Relaxed crystal structures

CaBe2As2 (P-3m1), relaxed in PBE:
{"group": "P-3m1", "cell": {"a": 3.882, "c": 6.813}, "sites": [["Ca", "1a", 0, 0, 0], ["Be", "2d", "1/3", "2/3", 0.6242], ["As", "2d", "1/3", "2/3", 0.2814]]}

MgBe2As2 (P-3m1), relaxed in PBE:
{"group": "P-3m1", "cell": {"a": 3.792, "c": 6.456}, "sites": [["Mg", "1a", 0, 0, 0], ["Be", "2d", "1/3", "2/3", 0.6248], ["As", "2d", "1/3", "2/3", 0.2644]]}

SrBe2As2 (P-3m1), relaxed in PBE:
{"group": "P-3m1", "cell": {"a": 3.951, "c": 7.116}, "sites": [["Sr", "1a", 0, 0, 0], ["Be", "2d", "1/3", "2/3", 0.6209], ["As", "2d", "1/3", "2/3", 0.2924]]}
